Relaxed structures from a DFT study of these cases:
- (tert-butyl)phosphine adsorbed on amorphous Si3N4 with 4.3 NH2 and 4.3 NH per nm²
- the reaction PH2(tBu) → C4H10P* + H* (by P-H scission, with the H going to the surface's N, opening one of the surface's Si-N bonds; PH2(tBu) = (tert-butyl)phosphine) on amorphous Si3N4 with 4.3 NH2 and 4.3 NH per nm²
- the reaction N-H* + PH2(tBu) → N-PH(tBu)* + H2 (PH2(tBu) = (tert-butyl)phosphine) on amorphous Si3N4 with 4.3 NH2 and 4.3 NH per nm²
- the reaction N-H* + PH2(tBu) → N-PH2* + isobutane (PH2(tBu) = (tert-butyl)phosphine) on amorphous Si3N4 with 4.3 NH2 and 4.3 NH per nm²

They can include metastable forms and reference structures, such as a clean host or a free molecule. Learned potentials proposed many of the starting structures, and made any amorphous part.

A slab (H29N46PSi31), relaxed in r2SCAN+rVV10 with the first 39 atoms held:
107
Lattice="10.7284 0 0 0.5929 10.8538 0 0 0 30" pbc="T T F"
H 2.188 4.547 6
H 5.754 2.33 6.18
H 10.494 4.26 6.169
H 3.997 7.335 6.398
H 6.981 8.052 6.418
H 3.483 2.948 6.589
H 6.258 10.457 6.727
H 5.228 4.858 6.786
Si 1.007 4.578 6.898
H 1.956 8.568 7.009
H 10.335 1.802 7.178
N 3.734 6.919 7.282
Si 5.192 1.868 7.478
N 3.711 2.662 7.536
N 8.811 6.255 7.483
H 2.967 10.382 7.474
N 5.474 0.144 7.553
H 8.732 0.884 7.606
H 11.187 8.916 7.608
N 0.959 6.191 7.706
Si 7.428 7.49 7.714
N 8.138 0.096 7.828
Si 4.791 5.75 7.882
Si 2.231 7.385 7.867
N 10.335 8.554 8.019
N 1.193 3.546 8.276
Si 10.277 6.88 8.401
N 3.258 10.443 8.433
Si 10.619 2.415 8.501
N 6.178 6.616 8.522
Si 6.696 0.455 8.708
N 6.376 2.136 8.84
Si 2.89 3.427 8.774
Si 9.291 9.658 8.783
Si 8.696 4.95 8.914
N 7.897 8.588 8.904
N 9.094 3.269 8.985
N 3.942 4.813 9.137
N 2.371 7.853 9.543
Si 2.261 0.794 9.617
N 0.539 1.137 9.561
Si 3.487 9.261 9.628
Si 7.497 3.028 9.841
N 9.801 5.962 9.785
N 7.275 4.741 9.894
N 3.071 2.264 10.002
N 4.98 8.624 9.999
Si 6.639 8.917 10.041
Si 6.425 6.2 10.216
N 7.101 10.531 10.344
N 9.643 10.522 10.317
Si 3.92 5.097 10.82
N 3.429 10.558 10.805
Si 10.524 0.271 10.9
Si 1.963 7.067 11.102
N 7.04 7.588 11.099
N 5.012 6.284 11.25
N 2.294 5.34 11.268
Si 10.031 5.751 11.445
N 7.788 2.461 11.462
Si 8.422 10.342 11.512
Si 3.654 2.451 11.625
N 4.636 3.794 11.596
Si 4.699 7.946 11.615
N 0.963 9.685 11.612
N 10.518 4.122 11.829
N 11.106 7.057 11.755
N 3.033 7.991 12.143
N 4.739 1.271 12.241
N 10.486 1.362 12.269
Si 9.427 2.771 12.287
Si 4.377 10.707 12.262
Si 1.441 4.25 12.375
Si 10.636 8.579 12.424
N 8.957 8.866 12.378
H 5.091 4.029 12.471
N 8.733 6.031 12.523
Si 7.916 7.512 12.547
Si 6.446 1.778 12.552
N 2.227 2.712 12.595
N 5.263 9.278 12.584
Si 2.144 9.369 12.838
N 7.382 0.392 12.9
Si 1.27 1.403 13.242
H 8.576 5.314 13.225
N 2.945 10.833 13.309
H 5.755 9.119 13.457
H 7.856 10.678 13.726
N 6.196 2.85 13.856
N 9.013 3.22 13.913
N 0.862 8.808 13.876
N 1.406 4.973 13.961
H 0.815 5.795 14.015
N 7.025 7.634 14.035
H 6.895 3.499 14.179
H 6.381 6.88 14.245
H 8.559 2.477 14.435
H 5.324 2.876 14.36
H 9.876 3.426 14.415
H 0.983 8.13 14.615
N 0.766 1.803 14.838
H 7.607 7.79 14.849
H 3.227 6.325 14.897
P 2.758 4.974 14.994
H 0.091 1.153 15.223
H 1.532 1.893 15.494
H 2.122 5.227 16.244

A slab (H28N46Si31), relaxed in r2SCAN+rVV10 with the first 39 atoms held:
105
Lattice="10.7284 0 0 0.5929 10.8538 0 0 0 30" pbc="T T F"
H 2.188 4.547 6
H 5.754 2.33 6.18
H 10.494 4.26 6.169
H 3.997 7.335 6.398
H 6.981 8.052 6.418
H 3.483 2.948 6.589
H 6.258 10.457 6.727
H 5.228 4.858 6.786
Si 1.007 4.578 6.898
H 1.956 8.568 7.009
H 10.335 1.802 7.178
N 3.734 6.919 7.282
Si 5.192 1.868 7.478
N 3.711 2.662 7.536
N 8.811 6.255 7.483
H 2.967 10.382 7.474
N 5.474 0.144 7.553
H 8.732 0.884 7.606
H 11.187 8.916 7.608
N 0.959 6.191 7.706
Si 7.428 7.49 7.714
N 8.138 0.096 7.828
Si 4.791 5.75 7.882
Si 2.231 7.385 7.867
N 10.335 8.554 8.019
N 1.193 3.546 8.276
Si 10.277 6.88 8.401
N 3.258 10.443 8.433
Si 10.619 2.415 8.501
N 6.178 6.616 8.522
Si 6.696 0.455 8.708
N 6.376 2.136 8.84
Si 2.89 3.427 8.774
Si 9.291 9.658 8.783
Si 8.696 4.95 8.914
N 7.897 8.588 8.904
N 9.094 3.269 8.985
N 3.942 4.813 9.137
N 2.371 7.853 9.543
Si 2.262 0.796 9.616
N 0.541 1.135 9.557
Si 3.484 9.262 9.63
Si 7.498 3.028 9.839
N 9.795 5.969 9.782
N 7.276 4.741 9.895
N 3.08 2.261 9.997
N 4.979 8.627 9.999
Si 6.638 8.919 10.039
Si 6.423 6.199 10.215
N 7.104 10.531 10.345
N 9.65 10.517 10.316
Si 3.922 5.091 10.825
N 3.424 10.561 10.811
Si 10.532 0.265 10.9
Si 1.964 7.063 11.103
N 7.033 7.591 11.099
N 5.012 6.282 11.247
N 2.298 5.337 11.283
Si 10.029 5.746 11.438
N 7.794 2.457 11.457
Si 8.428 10.335 11.51
Si 3.653 2.448 11.624
N 4.638 3.788 11.601
Si 4.703 7.943 11.614
N 0.964 9.675 11.614
N 10.51 4.113 11.788
N 11.107 7.046 11.757
N 3.036 7.986 12.144
N 4.739 1.269 12.25
N 10.499 1.358 12.263
Si 9.445 2.758 12.27
Si 4.375 10.705 12.269
Si 1.428 4.235 12.365
Si 10.637 8.57 12.424
N 8.96 8.858 12.375
Si 6.457 1.771 12.544
H 5.112 4.005 12.473
N 8.731 6.028 12.517
Si 7.916 7.511 12.543
N 2.217 2.7 12.576
N 5.261 9.277 12.587
Si 2.142 9.356 12.843
N 7.39 0.384 12.896
H 8.519 5.305 13.193
Si 1.278 1.387 13.265
N 2.941 10.816 13.327
H 5.761 9.118 13.454
H 7.907 10.689 13.739
N 6.227 2.89 13.822
N 9.087 3.189 13.921
N 0.862 8.79 13.874
N 1.305 4.842 13.997
N 7.031 7.629 14.036
H 0.977 5.799 14.059
H 7.056 3.321 14.214
H 9.852 3.743 14.297
H 6.415 6.857 14.259
H 8.967 2.385 14.528
H 5.509 2.689 14.5
H 2.163 4.765 14.529
H 0.965 8.126 14.627
H 7.617 7.814 14.84
N 0.856 1.651 14.907
H 0.736 2.606 15.214
H 1.443 1.146 15.554

A slab (C4H37N46PSi31), relaxed in r2SCAN+rVV10 with the first 39 atoms held:
119
Lattice="10.7284 0 0 0.5929 10.8538 0 0 0 30" pbc="T T F"
H 2.188 4.547 6
H 5.754 2.33 6.18
H 10.494 4.26 6.169
H 3.997 7.335 6.398
H 6.981 8.052 6.418
H 3.483 2.948 6.589
H 6.258 10.457 6.727
H 5.228 4.858 6.786
Si 1.007 4.578 6.898
H 1.956 8.568 7.009
H 10.335 1.802 7.178
N 3.734 6.919 7.282
Si 5.192 1.868 7.478
N 3.711 2.662 7.536
N 8.811 6.255 7.483
H 2.967 10.382 7.474
N 5.474 0.144 7.553
H 8.732 0.884 7.606
H 11.187 8.916 7.608
N 0.959 6.191 7.706
Si 7.428 7.49 7.714
N 8.138 0.096 7.828
Si 4.791 5.75 7.882
Si 2.231 7.385 7.867
N 10.335 8.554 8.019
N 1.193 3.546 8.276
Si 10.277 6.88 8.401
N 3.258 10.443 8.433
Si 10.619 2.415 8.501
N 6.178 6.616 8.522
Si 6.696 0.455 8.708
N 6.376 2.136 8.84
Si 2.89 3.427 8.774
Si 9.291 9.658 8.783
Si 8.696 4.95 8.914
N 7.897 8.588 8.904
N 9.094 3.269 8.985
N 3.942 4.813 9.137
N 2.371 7.853 9.543
Si 2.264 0.796 9.617
N 0.542 1.136 9.557
Si 3.484 9.263 9.632
Si 7.497 3.029 9.836
N 9.791 5.971 9.781
N 7.276 4.741 9.896
N 3.08 2.265 10
N 4.979 8.626 9.999
Si 6.637 8.919 10.039
Si 6.424 6.201 10.215
N 7.107 10.53 10.343
N 9.652 10.518 10.315
Si 3.926 5.088 10.828
N 3.424 10.561 10.811
Si 10.535 0.265 10.901
Si 1.967 7.062 11.104
N 7.032 7.591 11.101
N 2.304 5.336 11.29
N 5.013 6.282 11.251
Si 10.027 5.747 11.433
N 7.787 2.456 11.455
Si 8.432 10.327 11.507
Si 3.651 2.45 11.628
N 4.65 3.787 11.611
Si 4.703 7.946 11.616
N 0.965 9.675 11.614
N 11.108 7.045 11.749
N 10.504 4.11 11.768
N 3.036 7.987 12.144
N 4.74 1.266 12.229
N 10.501 1.359 12.265
Si 9.448 2.757 12.262
Si 4.372 10.706 12.273
Si 1.418 4.239 12.364
Si 10.641 8.566 12.421
N 8.965 8.854 12.368
Si 6.449 1.753 12.522
H 5.066 4.02 12.508
N 8.736 6.032 12.523
Si 7.915 7.514 12.546
N 2.218 2.711 12.582
N 5.258 9.278 12.589
Si 2.141 9.358 12.845
N 7.38 0.371 12.889
H 8.531 5.312 13.203
Si 1.281 1.393 13.272
N 2.937 10.821 13.324
H 5.771 9.136 13.452
H 7.895 10.679 13.734
N 6.302 2.84 13.865
N 9.095 3.202 13.912
N 0.863 8.785 13.871
H 7.18 3.36 13.978
N 1.227 4.863 13.98
H 0.803 5.784 14.006
N 7.029 7.645 14.033
H 6.346 6.926 14.24
H 9.859 3.765 14.28
H 8.972 2.41 14.535
H 2.077 4.896 14.526
H 0.97 8.121 14.623
H 4.393 4.783 14.664
N 0.858 1.66 14.913
H 7.608 7.778 14.853
H 0.724 2.618 15.206
P 5.686 2.227 15.34
H 6.907 4.993 15.341
H 1.487 1.192 15.551
H 3.314 3.828 15.695
C 4.182 4.493 15.699
H 6.907 1.906 16.026
C 5.381 3.788 16.329
C 6.593 4.715 16.35
H 3.929 5.399 16.26
H 7.445 4.242 16.844
H 6.355 5.639 16.89
C 5.037 3.337 17.748
H 4.163 2.681 17.756
H 5.871 2.802 18.21
H 4.812 4.207 18.373
